Relaxed structures: P42/mnm TaO2(101) on Fd-3m Si(111)

4 cells of TaO2(101) on 9 of Si(111), with [1-2-1] along [10-1]; the film is strained by +0.9% and +0.8% in the plane and −0.5% along its normal. The learned potential PET-MAD placed the film on the substrate, for up to three pairs of terminations. DFT then relaxed up to 6 Å on each side of the interface, with the rest of the substrate held and the rest of the film rigid, and the same atoms of each slab alone.

The interface (9 H, 80 O, 144 Si and 40 Ta atoms), relaxed in r2SCAN+rVV10:
273
Lattice="11.5209 0 0 -5.7604 9.9774 0 0 0 50.4" pbc="T T F"
H 0.012 0.006 6.607
H 3.852 0.006 6.607
H 7.692 0.006 6.607
H -1.909 3.332 6.607
H 1.932 3.332 6.607
H 5.772 3.332 6.607
H -3.829 6.657 6.607
H 0.012 6.657 6.607
H 3.852 6.657 6.607
Si 0.009 0.004 8.101
Si 3.849 0.004 8.101
Si 7.689 0.004 8.101
Si -1.911 3.33 8.101
Si 1.929 3.33 8.101
Si 5.769 3.33 8.101
Si -3.832 6.656 8.101
Si 0.009 6.656 8.101
Si 3.849 6.656 8.101
Si 1.928 1.111 8.857
Si 5.768 1.111 8.857
Si 9.608 1.111 8.857
Si 0.008 4.437 8.857
Si 3.848 4.437 8.857
Si 7.688 4.437 8.857
Si -1.912 7.763 8.857
Si 1.928 7.763 8.857
Si 5.768 7.763 8.857
Si 1.929 1.112 11.206
Si 5.77 1.112 11.206
Si 9.61 1.112 11.206
Si 0.009 4.438 11.206
Si 3.85 4.438 11.206
Si 7.69 4.438 11.206
Si -1.911 7.764 11.206
Si 1.929 7.764 11.206
Si 5.77 7.764 11.206
Si 0.01 2.22 11.985
Si 3.85 2.22 11.985
Si 7.69 2.22 11.985
Si -1.91 5.546 11.985
Si 1.93 5.546 11.985
Si 5.77 5.546 11.985
Si -3.831 8.872 11.985
Si 0.01 8.872 11.985
Si 3.85 8.872 11.985
Si 0 2.217 14.332
Si 3.84 2.217 14.332
Si 7.681 2.217 14.332
Si -1.92 5.543 14.332
Si 1.92 5.543 14.332
Si 5.76 5.543 14.332
Si -3.84 8.869 14.332
Si 0 8.869 14.332
Si 3.84 8.869 14.332
Si 0 0 15.116
Si 3.84 0 15.116
Si 7.681 0 15.116
Si -1.92 3.326 15.116
Si 1.92 3.326 15.116
Si 5.76 3.326 15.116
Si -3.84 6.652 15.116
Si 0 6.652 15.116
Si 3.84 6.652 15.116
Si 0 0 17.468
Si 3.84 0 17.468
Si 7.681 0 17.468
Si -1.92 3.326 17.468
Si 1.92 3.326 17.468
Si 5.76 3.326 17.468
Si -3.84 6.652 17.468
Si 0 6.652 17.468
Si 3.84 6.652 17.468
Si 1.92 1.109 18.252
Si 5.76 1.109 18.252
Si 9.601 1.109 18.252
Si 0 4.434 18.252
Si 3.84 4.434 18.252
Si 7.681 4.434 18.252
Si -1.92 7.76 18.252
Si 1.92 7.76 18.252
Si 5.76 7.76 18.252
Si 1.92 1.109 20.603
Si 5.76 1.109 20.603
Si 9.601 1.109 20.603
Si 0 4.434 20.603
Si 3.84 4.434 20.603
Si 7.681 4.434 20.603
Si -1.92 7.76 20.603
Si 1.92 7.76 20.603
Si 5.76 7.76 20.603
Si 0 2.217 21.387
Si 3.84 2.217 21.387
Si 7.681 2.217 21.387
Si -1.92 5.543 21.387
Si 1.92 5.543 21.387
Si 5.76 5.543 21.387
Si -3.84 8.869 21.387
Si 0 8.869 21.387
Si 3.84 8.869 21.387
Si 0 2.217 23.739
Si 3.84 2.217 23.739
Si 7.681 2.217 23.739
Si -1.92 5.543 23.739
Si 1.92 5.543 23.739
Si 5.76 5.543 23.739
Si -3.84 8.869 23.739
Si 0 8.869 23.739
Si 3.84 8.869 23.739
Si 0 0 24.523
Si 3.84 0 24.523
Si 7.681 0 24.523
Si -1.92 3.326 24.523
Si 1.92 3.326 24.523
Si 5.76 3.326 24.523
Si -3.84 6.652 24.523
Si 0 6.652 24.523
Si 3.84 6.652 24.523
Si 9.567 3.347 26.842
Si 0.011 0.026 26.905
Si 3.83 0.008 26.932
Si 1.909 3.309 26.903
Si 5.741 3.302 26.868
Si 3.894 6.621 26.88
Si -3.835 6.692 26.862
Si 0.024 6.662 26.863
Si 1.929 9.946 26.859
Si 9.575 1.136 27.597
Si -0.034 4.444 27.592
Si 7.641 4.47 27.584
Si 1.98 7.722 27.628
Si 5.793 1.087 27.667
Si 3.832 4.399 27.695
Si -1.898 7.745 27.674
Si 5.783 7.793 27.696
Si 1.914 1.119 27.822
Si 9.534 1.19 29.919
Si -0.099 4.451 29.91
Si 7.558 4.536 29.905
Si 5.813 1.019 30.024
Si 2.046 7.663 29.965
Si -1.832 7.767 30.039
Si 3.795 4.364 30.051
Si 5.793 7.844 30.054
Si 1.821 1.201 30.287
Si 7.643 2.36 30.732
Si -2.021 5.517 30.781
Si 1.819 5.454 30.78
Si 5.665 5.599 30.834
Si 0.181 8.75 30.76
Si 3.836 8.984 30.765
Si 4.019 2.168 31
Si -0.335 2.412 31.004
Si -3.723 8.793 30.997
O 7.716 2.719 32.414
O -2.206 5.362 32.478
O 0.335 0.328 32.848
O 1.991 2.893 32.877
O 6.451 0.354 33.04
Ta 2.185 0.969 33.001
O -1.137 7.966 32.991
O 3.407 5.452 33.127
O 5.131 7.716 33.111
Ta -2.849 7.396 33.223
Ta 5.639 2.079 33.267
Ta 9.578 3.299 33.282
Ta 1.667 4.724 33.33
Ta 4.475 9.494 33.266
Ta 5.263 5.865 33.434
Ta 0.776 8.456 33.382
O 3.964 1.1 33.992
O 9.509 1.264 33.966
O -0.212 3.76 33.99
O 0.812 6.382 34.013
O 2.661 8.585 34.023
O 5.309 3.848 34.061
O 7.135 6.185 34.051
O -3.498 8.988 34.16
O 1.42 1.426 34.986
O 8.604 4.082 34.968
O -1.959 6.696 35.091
O 6.83 1.763 35.21
O 2.428 4.147 35.215
O -0.099 8.925 35.16
O 4.316 6.446 35.345
O 5.295 9.2 35.311
Ta 5.109 0.831 35.609
Ta 8.698 2.128 35.566
Ta -0.14 6.896 35.843
Ta 0.702 3.086 35.862
Ta 4.269 4.423 35.892
Ta 7.923 5.689 35.942
Ta 3.568 8.143 35.9
Ta -4.404 9.516 35.888
O 0.049 4.924 36.444
O -4.207 7.535 36.441
O 8.626 0.087 36.535
O -1.116 2.251 36.547
O 4.373 2.406 36.533
O 6.164 4.76 36.471
O 1.772 7.293 36.495
O -2.398 9.82 36.576
O 5.978 0.356 37.587
O 7.853 2.583 37.605
O 1.746 2.906 37.607
O 3.545 5.19 37.645
O -2.56 5.332 37.689
O -0.831 7.668 37.652
O 4.612 7.944 37.67
O 0.686 0.179 37.791
Ta 7.927 0.722 38.229
Ta 0.008 1.97 38.227
Ta 3.607 3.217 38.229
Ta 7.208 4.465 38.227
Ta -0.713 5.711 38.229
Ta 2.888 6.959 38.227
Ta 6.487 8.205 38.229
Ta -1.433 9.453 38.227
O 9.849 0.986 38.966
O 3.594 1.273 38.966
O 5.529 3.481 38.966
O -0.726 3.768 38.966
O 1.209 5.975 38.966
O 6.474 6.262 38.966
O -3.112 8.47 38.966
O 2.154 8.756 38.966
O 7.055 1.19 40.008
O 0.846 1.447 40.006
O 2.734 3.684 40.008
O 8.046 3.941 40.006
O -1.586 6.179 40.008
O 3.726 6.436 40.006
O 5.614 8.673 40.008
O -0.594 8.93 40.006
Ta 10.705 0.373 40.818
Ta 2.636 1.708 40.818
Ta 6.385 2.867 40.818
Ta -1.685 4.202 40.818
Ta 2.064 5.361 40.818
Ta 5.516 6.696 40.818
Ta -2.256 7.856 40.818
Ta 1.196 9.191 40.818
O 4.547 2.072 41.317
O 10.067 2.214 41.318
O 0.227 4.566 41.317
O 5.747 4.708 41.318
O 7.427 7.061 41.317
O 1.426 7.202 41.318
O 3.107 9.555 41.317
O -2.894 9.697 41.318
O 0.183 0.082 42.636
O 1.89 2.426 42.643
O 7.384 2.576 42.636
O -2.43 4.92 42.643
O 3.063 5.07 42.636
O 4.77 7.415 42.643
O -1.257 7.565 42.636
O 0.45 9.909 42.643
Ta 2.182 0.418 43.063
Ta 5.494 1.829 43.065
Ta 9.382 2.912 43.063
Ta 1.173 4.323 43.065
Ta 5.062 5.406 43.063
Ta -3.147 6.818 43.065
Ta 0.742 7.901 43.063
Ta 4.054 9.312 43.065
O 3.828 0.88 43.802
O 9.398 0.99 43.803
O -0.493 3.374 43.802
O 5.078 3.485 43.803
O 6.708 5.869 43.802
O 0.757 5.979 43.803
O 2.388 8.363 43.802
O -3.563 8.473 43.803

The strained slab of P42/mnm TaO2(101) alone (80 O and 40 Ta atoms), relaxed in r2SCAN+rVV10:
120
Lattice="11.5209 0 0 -5.7604 9.9774 0 0 0 25.6" pbc="T T F"
O 6.286 0.165 7.236
O 0.333 0.276 7.237
O 1.966 2.659 7.236
O 7.533 2.77 7.237
O -2.354 5.154 7.236
O 3.213 5.265 7.237
O 4.846 7.648 7.236
O -1.107 7.759 7.237
Ta 1.993 0.79 8.012
Ta 5.902 1.859 8.012
Ta 9.194 3.285 8.012
Ta 1.582 4.354 8.013
Ta 4.873 5.779 8.012
Ta -2.739 6.848 8.013
Ta 0.553 8.273 8.012
Ta 4.462 9.342 8.013
O 3.991 1.119 8.399
O 9.508 1.26 8.4
O -0.329 3.614 8.4
O 5.187 3.754 8.399
O 6.871 6.107 8.399
O 0.867 6.248 8.4
O 2.551 8.602 8.399
O -3.453 8.743 8.4
O 1.329 1.421 9.723
O 6.78 1.599 9.723
O 8.529 3.915 9.723
O 2.46 4.094 9.723
O 4.209 6.409 9.723
O -1.861 6.588 9.723
O -0.112 8.904 9.723
O 5.34 9.082 9.723
Ta 4.973 0.755 10.291
Ta 8.701 1.928 10.29
Ta 0.653 3.249 10.291
Ta 4.381 4.423 10.29
Ta 7.853 5.744 10.291
Ta 0.061 6.917 10.29
Ta 3.533 8.238 10.291
Ta -4.259 9.411 10.29
O -1.037 2.236 11.052
O 4.349 2.453 11.052
O 6.163 4.731 11.052
O 0.029 4.947 11.052
O 1.843 7.225 11.052
O -4.292 7.442 11.052
O -2.478 9.719 11.052
O 2.909 9.936 11.053
O 0.654 0.164 12.11
O 6.03 0.387 12.111
O 7.854 2.658 12.11
O 1.71 2.881 12.111
O 3.534 5.152 12.11
O -2.611 5.376 12.111
O -0.786 7.647 12.11
O 4.59 7.87 12.111
Ta 7.938 0.751 12.738
Ta 0.018 1.999 12.736
Ta 3.617 3.246 12.738
Ta 7.218 4.494 12.736
Ta -0.703 5.74 12.738
Ta 2.898 6.988 12.736
Ta 6.498 8.235 12.738
Ta -1.422 9.482 12.736
O 9.86 1.016 13.475
O 3.604 1.302 13.475
O 5.539 3.51 13.475
O -0.716 3.797 13.475
O 1.219 6.004 13.475
O 6.484 6.291 13.475
O -3.101 8.499 13.475
O 2.164 8.786 13.475
O 7.065 1.219 14.516
O 0.856 1.476 14.515
O 2.744 3.713 14.516
O 8.057 3.97 14.515
O -1.576 6.208 14.516
O 3.736 6.465 14.515
O 5.625 8.702 14.516
O -0.584 8.959 14.515
Ta 10.715 0.402 15.326
Ta 2.646 1.737 15.327
Ta 6.395 2.896 15.326
Ta -1.674 4.231 15.327
Ta 2.075 5.391 15.326
Ta 5.526 6.725 15.327
Ta -2.246 7.885 15.326
Ta 1.206 9.22 15.327
O 4.557 2.101 15.825
O 10.077 2.243 15.826
O 0.237 4.596 15.825
O 5.757 4.737 15.826
O -4.083 7.09 15.825
O 1.437 7.231 15.826
O 3.117 9.584 15.825
O -2.884 9.726 15.826
O 0.193 0.111 17.145
O 7.394 2.605 17.145
O 3.074 5.099 17.145
O -1.247 7.594 17.145
O 1.9 2.455 17.152
O -2.42 4.949 17.152
O 4.781 7.444 17.152
O 0.46 9.938 17.152
Ta 2.192 0.447 17.571
Ta 5.504 1.858 17.573
Ta 9.393 2.941 17.571
Ta 1.184 4.352 17.573
Ta 5.072 5.435 17.571
Ta -3.137 6.847 17.573
Ta 0.752 7.93 17.571
Ta 4.064 9.341 17.573
O 3.838 0.909 18.31
O 9.408 1.019 18.312
O -0.482 3.404 18.31
O 5.088 3.514 18.312
O 6.718 5.898 18.31
O 0.768 6.008 18.312
O 2.398 8.392 18.31
O -3.553 8.502 18.312
